Relaxed structures: Fm-3m CaO(100) on R3c LiNbO3(11-20)

7 cells of CaO(100) on 2 of LiNbO3(11-20), with [013] along [2-201]; the film is strained by +3.8% and −2.2% in the plane and +0.0% along its normal. The learned potential PET-MAD placed the film on the substrate, for up to three pairs of terminations. DFT then relaxed up to 6 Å on each side of the interface, with the rest of the substrate held and the rest of the film rigid, and the same atoms of each slab alone.

The interface (56 Ca, 32 Li, 32 Nb and 152 O atoms), relaxed in r2SCAN+rVV10:
272
Lattice="0.6924 7.4553 0 -10.9407 0 0 0 0 51.84" pbc="T T F"
O -6.196 6.531 6.537
O -0.726 6.531 6.537
O -8.473 2.186 6.663
O -3.003 2.186 6.663
O -10.359 4.113 6.769
O -4.888 4.113 6.769
Li -8.11 0.301 7.278
Li -2.639 0.301 7.278
Li -7.414 3.794 7.304
Li -1.944 3.794 7.304
Nb -10.286 5.929 7.45
Nb -4.816 5.929 7.45
O -10.21 0.363 7.608
O -4.74 0.363 7.608
Nb -10.018 2.321 7.577
Nb -4.548 2.321 7.577
O -8.235 5.439 8.299
O -2.764 5.439 8.299
O -6.423 2.683 8.509
O -0.952 2.683 8.509
O -5.487 5.618 9.147
O -0.017 5.618 9.147
O -9.235 2.798 9.202
O -3.764 2.798 9.202
O -7.661 0.341 9.333
O -2.19 0.341 9.333
Nb -7.44 5.818 9.936
Nb -1.97 5.818 9.936
Nb -7.544 2.082 10.016
Nb -2.074 2.082 10.016
Li -5.211 3.826 10.095
Li 0.259 3.826 10.095
Li -4.908 7.361 10.17
Li 0.563 7.361 10.17
O -7.237 4.102 10.677
O -1.767 4.102 10.677
O -5.798 1.732 10.945
O -0.328 1.732 10.945
O -8.825 6.504 10.986
O -3.355 6.504 10.986
O -6.039 6.462 11.593
O -0.569 6.462 11.593
O -8.508 1.812 11.67
O -3.038 1.812 11.67
O -9.959 4.075 11.923
O -4.489 4.075 11.923
Li -8.202 0.002 12.587
Li -2.732 0.002 12.587
Nb -10.393 2.104 12.587
Nb -4.922 2.104 12.587
Li -7.856 3.73 12.587
Li -2.385 3.73 12.587
Nb -10.046 5.832 12.587
Nb -4.576 5.832 12.587
O -10.306 0.347 13.251
O -4.835 0.347 13.251
O -8.149 5.518 13.49
O -2.679 5.518 13.49
O -6.381 2.759 13.577
O -0.91 2.759 13.577
O -9.116 2.759 14.153
O -3.646 2.759 14.153
O -5.414 5.518 14.241
O 0.056 5.518 14.241
O -7.571 0.347 14.48
O -2.1 0.347 14.48
Li -10.937 0.002 15.143
Li -5.467 0.002 15.143
Nb -7.657 2.104 15.143
Nb -2.187 2.104 15.143
Li -10.591 3.73 15.143
Li -5.12 3.73 15.143
Nb -7.311 5.832 15.143
Nb -1.841 5.832 15.143
O -7.224 4.075 15.807
O -1.754 4.075 15.807
O -5.761 1.791 16.046
O -0.29 1.791 16.046
O -8.77 6.486 16.133
O -3.299 6.486 16.133
O -6.035 6.486 16.709
O -0.564 6.486 16.709
O -8.496 1.791 16.797
O -3.025 1.791 16.797
O -9.959 4.075 17.036
O -4.489 4.075 17.036
Li -8.202 0.002 17.699
Li -2.732 0.002 17.699
Nb -10.393 2.104 17.699
Nb -4.922 2.104 17.699
Li -7.856 3.73 17.699
Li -2.385 3.73 17.699
Nb -10.046 5.832 17.699
Nb -4.576 5.832 17.699
O -10.306 0.347 18.363
O -4.835 0.347 18.363
O -8.149 5.518 18.602
O -2.679 5.518 18.602
O -6.381 2.759 18.689
O -0.91 2.759 18.689
O -9.116 2.759 19.266
O -3.646 2.759 19.266
O -5.414 5.518 19.353
O 0.056 5.518 19.353
O -7.571 0.347 19.592
O -2.1 0.347 19.592
Li -10.937 0.002 20.256
Li -5.467 0.002 20.256
Nb -7.657 2.104 20.256
Nb -2.187 2.104 20.256
Li -10.591 3.73 20.256
Li -5.12 3.73 20.256
Nb -7.311 5.832 20.256
Nb -1.841 5.832 20.256
O -7.224 4.075 20.919
O -1.754 4.075 20.919
O -5.762 1.821 21.222
O -0.316 1.788 21.17
O -3.315 6.441 21.243
O -8.802 6.462 21.221
O -6.079 6.497 21.832
O -0.618 6.508 21.834
O -8.506 1.831 21.915
O -2.991 1.783 21.944
O -10.025 4.061 22.142
O -4.497 4.095 22.188
Li -8.296 0.027 22.69
Li -7.928 3.723 22.683
Nb -4.75 2.071 22.846
Nb -10.115 5.822 22.803
Li -2.722 0.002 22.866
Nb -10.43 2.111 22.852
Li -2.388 3.684 22.863
Nb -4.651 5.849 22.858
O -10.319 0.314 23.423
O -4.778 0.308 23.409
O -8.216 5.436 23.582
O -2.751 5.422 23.725
O -0.949 2.713 23.828
O -6.362 2.836 23.779
O -7.66 0.346 24.542
O -9.219 2.721 24.47
O -3.681 2.67 24.466
O -5.474 5.541 24.526
O 0.075 5.53 24.503
O -2.062 0.235 24.846
Nb -7.482 2.118 25.094
Li -5.145 3.772 25.224
Nb -7.468 5.881 25.197
Li -10.903 0.02 25.266
Li 0.285 3.652 25.301
Nb -1.92 5.801 25.307
Nb -2.019 2.03 25.65
O -7.368 4.2 26.007
O -1.532 4.087 26.13
O -8.755 6.605 26.262
O -0.357 1.635 26.363
O -6.401 1.767 26.526
O -3.14 6.455 26.462
Li -4.777 0.725 26.855
O -2.98 1.74 27.194
Ca -10.167 0.498 28.199
Ca -8.35 4.825 28.392
Ca -0.777 4.009 28.474
O -9.472 2.773 28.614
O 0.017 6.103 28.573
Ca -2.207 6.937 28.619
Ca -7.2 1.707 28.699
Ca -4.242 2.902 28.734
O -7.41 6.995 28.738
O -5.011 0.621 28.797
O -6.258 3.893 28.836
O -3.032 4.829 28.843
Ca -5.277 5.979 28.754
Ca -9.52 2.779 30.937
O -0.8 3.806 30.931
Ca 0.209 5.998 30.934
O -10.521 0.667 30.999
O -3.947 2.735 31.047
O -8.544 4.918 31.007
Ca -7.568 7.041 31.024
O -2.044 7.081 30.998
Ca -5.01 0.651 31.073
O -7.249 1.719 31.061
Ca -6.354 3.884 31.091
Ca -3.018 4.89 31.07
O -5.276 5.968 31.078
Ca -1.747 1.702 31.157
Ca -10.476 0.651 33.42
O -5.005 0.651 33.42
Ca -7.251 1.716 33.42
O -1.78 1.716 33.42
O -9.496 2.781 33.42
Ca -4.026 2.781 33.42
O -6.271 3.846 33.42
Ca -0.801 3.846 33.42
Ca -8.517 4.911 33.42
O -3.047 4.911 33.42
Ca -5.292 5.976 33.42
O 0.178 5.976 33.42
O -7.538 7.041 33.42
Ca -2.067 7.041 33.42
O -10.476 0.651 35.816
Ca -5.005 0.651 35.816
O -7.251 1.716 35.816
Ca -1.78 1.716 35.816
Ca -9.496 2.781 35.816
O -4.026 2.781 35.816
Ca -6.271 3.846 35.816
O -0.801 3.846 35.816
O -8.517 4.911 35.816
Ca -3.047 4.911 35.816
O -5.292 5.976 35.816
Ca 0.178 5.976 35.816
Ca -7.538 7.041 35.816
O -2.067 7.041 35.816
Ca -10.476 0.651 38.211
O -5.005 0.651 38.211
Ca -7.251 1.716 38.211
O -1.78 1.716 38.211
O -9.496 2.781 38.211
Ca -4.026 2.781 38.211
O -6.271 3.846 38.211
Ca -0.801 3.846 38.211
Ca -8.517 4.911 38.211
O -3.047 4.911 38.211
Ca -5.292 5.976 38.211
O 0.178 5.976 38.211
O -7.538 7.041 38.211
Ca -2.067 7.041 38.211
O -10.476 0.651 40.607
Ca -5.005 0.651 40.607
O -7.251 1.716 40.607
Ca -1.78 1.716 40.607
Ca -9.496 2.781 40.607
O -4.026 2.781 40.607
Ca -6.271 3.846 40.607
O -0.801 3.846 40.607
O -8.517 4.911 40.607
Ca -3.047 4.911 40.607
O -5.292 5.976 40.607
Ca 0.178 5.976 40.607
Ca -7.538 7.041 40.607
O -2.067 7.041 40.607
Ca -10.47 0.65 42.992
O -5.009 0.653 42.986
Ca -7.246 1.715 42.992
O -1.784 1.718 42.986
O -9.5 2.783 42.986
Ca -4.021 2.78 42.992
O -6.275 3.848 42.986
Ca -0.796 3.845 42.992
Ca -8.512 4.91 42.992
O -3.05 4.913 42.986
Ca -5.287 5.976 42.992
O 0.175 5.978 42.986
O -7.541 7.043 42.986
Ca -2.062 7.041 42.992
O -10.475 0.649 45.324
O -7.25 1.714 45.324
O -4.026 2.779 45.324
O -0.801 3.844 45.324
O -8.517 4.91 45.324
O -5.292 5.974 45.324
O -2.067 7.04 45.324
Ca -5.004 0.649 45.353
Ca -1.779 1.714 45.353
Ca -9.495 2.779 45.353
Ca -6.27 3.844 45.353
Ca -3.045 4.909 45.353
Ca 0.18 5.974 45.353
Ca -7.536 7.039 45.353

The strained slab of Fm-3m CaO(100) alone (56 Ca and 56 O atoms), relaxed in r2SCAN+rVV10:
112
Lattice="0.6924 7.4553 0 -10.9407 0 0 0 0 30.24" pbc="T T F"
Ca -10.487 0.675 6.792
O -5.018 0.675 6.812
Ca -7.262 1.74 6.792
O -1.793 1.74 6.812
O -9.509 2.805 6.812
Ca -4.037 2.805 6.792
O -6.284 3.87 6.812
Ca -0.812 3.87 6.792
Ca -8.528 4.935 6.792
O -3.059 4.935 6.812
Ca -5.303 6 6.792
O 0.166 6 6.812
O -7.55 7.066 6.812
Ca -2.079 7.065 6.792
O -10.488 0.675 9.134
Ca -5.017 0.675 9.144
O -7.263 1.74 9.134
Ca -1.792 1.74 9.144
Ca -9.508 2.805 9.144
O -4.038 2.805 9.134
Ca -6.283 3.87 9.144
O -0.813 3.871 9.134
O -8.529 4.936 9.134
Ca -3.058 4.935 9.144
O -5.304 6.001 9.134
Ca 0.167 6 9.144
Ca -7.549 7.065 9.144
O -2.08 7.066 9.134
Ca -10.488 0.676 11.525
O -5.017 0.676 11.525
Ca -7.263 1.741 11.525
O -1.792 1.741 11.525
O -9.508 2.806 11.525
Ca -4.038 2.806 11.525
O -6.284 3.871 11.525
Ca -0.813 3.871 11.525
Ca -8.529 4.936 11.525
O -3.059 4.936 11.525
Ca -5.304 6.001 11.525
O 0.166 6.001 11.525
O -7.55 7.066 11.525
Ca -2.079 7.066 11.525
O -10.488 0.676 13.921
Ca -5.017 0.676 13.921
O -7.263 1.741 13.921
Ca -1.792 1.741 13.921
Ca -9.508 2.806 13.921
O -4.038 2.806 13.921
Ca -6.284 3.871 13.921
O -0.813 3.871 13.921
O -8.529 4.936 13.921
Ca -3.059 4.936 13.921
O -5.304 6.001 13.921
Ca 0.166 6.001 13.921
Ca -7.55 7.066 13.921
O -2.079 7.066 13.921
Ca -10.488 0.676 16.316
O -5.017 0.676 16.316
Ca -7.263 1.741 16.316
O -1.792 1.741 16.316
O -9.508 2.806 16.316
Ca -4.038 2.806 16.316
O -6.284 3.871 16.316
Ca -0.813 3.871 16.316
Ca -8.529 4.936 16.316
O -3.059 4.936 16.316
Ca -5.304 6.001 16.316
O 0.166 6.001 16.316
O -7.55 7.066 16.316
Ca -2.079 7.066 16.316
O -10.488 0.676 18.712
Ca -5.017 0.676 18.712
O -7.263 1.741 18.712
Ca -1.792 1.741 18.712
Ca -9.508 2.806 18.712
O -4.038 2.806 18.712
Ca -6.284 3.871 18.712
O -0.813 3.871 18.712
O -8.529 4.936 18.712
Ca -3.059 4.936 18.712
O -5.304 6.001 18.712
Ca 0.166 6.001 18.712
Ca -7.55 7.066 18.712
O -2.079 7.066 18.712
Ca -10.482 0.675 21.097
O -5.021 0.678 21.091
Ca -7.258 1.74 21.097
O -1.796 1.743 21.091
O -9.512 2.808 21.091
Ca -4.033 2.805 21.097
O -6.287 3.873 21.091
Ca -0.808 3.87 21.097
Ca -8.524 4.935 21.097
O -3.062 4.938 21.091
Ca -5.299 6 21.097
O 0.163 6.003 21.091
O -7.553 7.068 21.091
Ca -2.074 7.065 21.097
O -10.487 0.674 23.428
O -7.263 1.739 23.428
O -4.038 2.804 23.428
O -0.813 3.869 23.428
O -8.529 4.934 23.428
O -5.304 5.999 23.428
O -2.079 7.064 23.428
Ca -5.016 0.674 23.458
Ca -1.791 1.739 23.458
Ca -9.507 2.804 23.458
Ca -6.282 3.869 23.458
Ca -3.057 4.934 23.458
Ca 0.168 5.999 23.458
Ca -7.548 7.064 23.458

The interface (56 Ca, 32 Li, 32 Nb and 152 O atoms), relaxed in r2SCAN+rVV10:
272
Lattice="0.6924 7.4553 0 -10.9407 0 0 0 0 53.76" pbc="T T F"
O -6.306 2.167 7.082
O -0.836 2.167 7.082
O -6.126 6.324 7.738
O -0.656 6.324 7.738
O -9.758 4.056 7.967
O -4.288 4.056 7.967
Nb -10.643 2.277 8.375
Nb -5.172 2.277 8.375
O -10.072 0.359 8.571
O -4.601 0.359 8.571
Nb -10.145 5.881 8.616
Nb -4.675 5.881 8.616
Li -7.466 7.313 8.708
Li -1.996 7.313 8.708
Li -7.951 3.81 8.827
Li -2.48 3.81 8.827
O -8.115 5.597 9.557
O -2.645 5.597 9.557
O -6.381 2.819 9.688
O -0.911 2.819 9.688
O -9.077 2.665 10.145
O -3.607 2.665 10.145
O -5.37 5.579 10.31
O 0.1 5.579 10.31
O -7.497 0.346 10.534
O -2.026 0.346 10.534
Nb -7.687 2.105 11.208
Nb -2.216 2.105 11.208
Li -10.578 3.649 11.159
Li -5.108 3.649 11.159
Nb -7.327 5.847 11.222
Nb -1.856 5.847 11.222
Li -4.879 7.437 11.37
Li 0.591 7.437 11.37
O -7.246 4.085 11.861
O -1.776 4.085 11.861
O -5.74 1.8 12.119
O -0.269 1.8 12.119
O -8.776 6.519 12.205
O -3.305 6.519 12.205
O -6.029 6.498 12.783
O -0.559 6.498 12.783
O -8.493 1.79 12.869
O -3.023 1.79 12.869
O -9.959 4.075 13.112
O -4.489 4.075 13.112
Li -8.202 0.002 13.776
Li -2.732 0.002 13.776
Nb -10.393 2.104 13.776
Nb -4.922 2.104 13.776
Li -7.856 3.73 13.776
Li -2.385 3.73 13.776
Nb -10.046 5.832 13.776
Nb -4.576 5.832 13.776
O -10.306 0.347 14.439
O -4.835 0.347 14.439
O -8.149 5.518 14.678
O -2.679 5.518 14.678
O -6.381 2.759 14.766
O -0.91 2.759 14.766
O -9.116 2.759 15.342
O -3.646 2.759 15.342
O -5.414 5.518 15.429
O 0.056 5.518 15.429
O -7.571 0.347 15.668
O -2.1 0.347 15.668
Li -10.937 0.002 16.332
Li -5.467 0.002 16.332
Nb -7.657 2.104 16.332
Nb -2.187 2.104 16.332
Li -10.591 3.73 16.332
Li -5.12 3.73 16.332
Nb -7.311 5.832 16.332
Nb -1.841 5.832 16.332
O -7.224 4.075 16.995
O -1.754 4.075 16.995
O -5.761 1.791 17.235
O -0.29 1.791 17.235
O -8.77 6.486 17.322
O -3.299 6.486 17.322
O -6.035 6.486 17.898
O -0.564 6.486 17.898
O -8.496 1.791 17.985
O -3.025 1.791 17.985
O -9.959 4.075 18.224
O -4.489 4.075 18.224
Li -8.202 0.002 18.888
Li -2.732 0.002 18.888
Nb -10.393 2.104 18.888
Nb -4.922 2.104 18.888
Li -7.856 3.73 18.888
Li -2.385 3.73 18.888
Nb -10.046 5.832 18.888
Nb -4.576 5.832 18.888
O -10.306 0.347 19.552
O -4.835 0.347 19.552
O -8.149 5.518 19.791
O -2.679 5.518 19.791
O -6.381 2.759 19.878
O -0.91 2.759 19.878
O -9.116 2.759 20.454
O -3.646 2.759 20.454
O -5.414 5.518 20.542
O 0.056 5.518 20.542
O -7.571 0.347 20.781
O -2.1 0.347 20.781
Li -10.937 0.002 21.444
Li -5.467 0.002 21.444
Nb -7.657 2.104 21.444
Nb -2.187 2.104 21.444
Li -10.591 3.73 21.444
Li -5.12 3.73 21.444
Nb -7.311 5.832 21.444
Nb -1.841 5.832 21.444
O -7.224 4.075 22.108
O -1.754 4.075 22.108
O -5.77 1.782 22.355
O -0.293 1.824 22.372
O -8.773 6.469 22.449
O -3.315 6.476 22.448
O -6.064 6.524 23.036
O -0.597 6.506 23.042
O -8.476 1.738 23.071
O -3.033 1.807 23.092
O -9.991 4.105 23.326
O -4.569 4.101 23.365
Li -2.827 0.006 23.854
Li -7.626 7.431 23.88
Nb -4.979 2.095 24.024
Li -2.355 3.622 23.984
Nb -10.075 5.833 24.007
Nb -4.624 5.85 24.01
Nb -10.329 2.108 24.057
Li -7.797 3.623 24.196
O -10.245 0.317 24.673
O -4.753 0.328 24.718
O -2.666 5.499 24.87
O -8.122 5.615 24.968
O -0.885 2.59 25.069
O -6.297 2.694 25.121
O -9.048 2.799 25.436
O -3.632 2.849 25.469
O 0.096 5.524 25.698
O -5.444 5.635 25.709
Li 0.315 3.645 26.401
Li -5.34 3.796 26.41
O -1.911 0.262 26.472
Nb -1.911 5.78 26.514
Li -4.717 7.303 26.533
Li -10.217 7.409 26.479
Nb -2.376 2.213 26.646
Nb -7.437 5.977 26.637
O -7.415 0.457 26.697
Nb -8.144 2.261 27.229
O -1.551 3.958 27.182
O -7.23 4.15 27.354
O -3.339 6.144 27.533
O -8.863 6.57 27.536
O -9.883 2.328 27.74
O -3.52 1.95 27.97
O -7.655 2.044 29.05
Ca -8.52 7.335 29.821
Ca -5.64 1.032 29.887
Ca -10.599 3.289 29.872
Ca -7.042 4.3 29.885
Ca -3.845 5.331 29.899
O -6.193 6.416 29.87
O -0.434 1.076 30.085
Ca -2.68 2.146 30.116
O -4.946 3.27 30.126
O -1.69 4.304 30.142
O -9.418 5.262 30.087
Ca -0.751 6.45 30.122
O -2.898 7.445 30.219
O -9.07 0.037 32.286
O -5.937 1.091 32.321
O -10.306 3.168 32.349
O -7.165 4.245 32.324
Ca -6.164 6.408 32.298
Ca -3.644 0.005 32.441
Ca -0.38 1.085 32.381
O -2.659 2.155 32.437
Ca -4.919 3.232 32.379
Ca -1.704 4.289 32.423
Ca -9.373 5.309 32.354
O -3.944 5.352 32.399
O -0.677 6.401 32.418
Ca -8.115 2.133 32.456
Ca -9.102 0.013 34.768
O -3.632 0.013 34.768
Ca -5.877 1.078 34.768
O -0.407 1.078 34.768
O -8.123 2.143 34.768
Ca -2.653 2.143 34.768
Ca -10.368 3.208 34.768
O -4.898 3.208 34.768
Ca -7.144 4.274 34.768
O -1.673 4.274 34.768
O -9.389 5.338 34.768
Ca -3.919 5.338 34.768
O -6.164 6.404 34.768
Ca -0.694 6.404 34.768
O -9.102 0.013 37.163
Ca -3.632 0.013 37.163
O -5.877 1.078 37.163
Ca -0.407 1.078 37.163
Ca -8.123 2.143 37.163
O -2.653 2.143 37.163
O -10.368 3.208 37.163
Ca -4.898 3.208 37.163
O -7.144 4.274 37.163
Ca -1.673 4.274 37.163
Ca -9.389 5.338 37.163
O -3.919 5.338 37.163
Ca -6.164 6.404 37.163
O -0.694 6.404 37.163
Ca -9.102 0.013 39.559
O -3.632 0.013 39.559
Ca -5.877 1.078 39.559
O -0.407 1.078 39.559
O -8.123 2.143 39.559
Ca -2.653 2.143 39.559
Ca -10.368 3.208 39.559
O -4.898 3.208 39.559
Ca -7.144 4.274 39.559
O -1.673 4.274 39.559
O -9.389 5.338 39.559
Ca -3.919 5.338 39.559
O -6.164 6.404 39.559
Ca -0.694 6.404 39.559
O -9.102 0.013 41.954
Ca -3.632 0.013 41.954
O -5.877 1.078 41.954
Ca -0.407 1.078 41.954
Ca -8.123 2.143 41.954
O -2.653 2.143 41.954
O -10.368 3.208 41.954
Ca -4.898 3.208 41.954
O -7.144 4.274 41.954
Ca -1.673 4.274 41.954
Ca -9.389 5.338 41.954
O -3.919 5.338 41.954
Ca -6.164 6.404 41.954
O -0.694 6.404 41.954
Ca -9.097 0.012 44.34
O -3.635 0.015 44.333
Ca -5.872 1.078 44.34
O -0.411 1.08 44.333
O -8.126 2.145 44.333
Ca -2.647 2.143 44.34
Ca -10.363 3.208 44.34
O -4.902 3.21 44.333
Ca -7.138 4.273 44.34
O -1.677 4.275 44.333
O -9.393 5.34 44.333
Ca -3.914 5.338 44.34
O -6.168 6.405 44.333
Ca -0.689 6.403 44.34
O -9.102 0.011 46.671
Ca -3.63 0.011 46.701
O -5.877 1.077 46.671
Ca -0.406 1.076 46.701
Ca -8.121 2.141 46.701
O -2.652 2.142 46.671
O -10.368 3.207 46.671
Ca -4.896 3.206 46.701
O -7.143 4.272 46.671
Ca -1.672 4.271 46.701
Ca -9.387 5.336 46.701
O -3.918 5.337 46.671
Ca -6.163 6.402 46.701
O -0.694 6.402 46.671
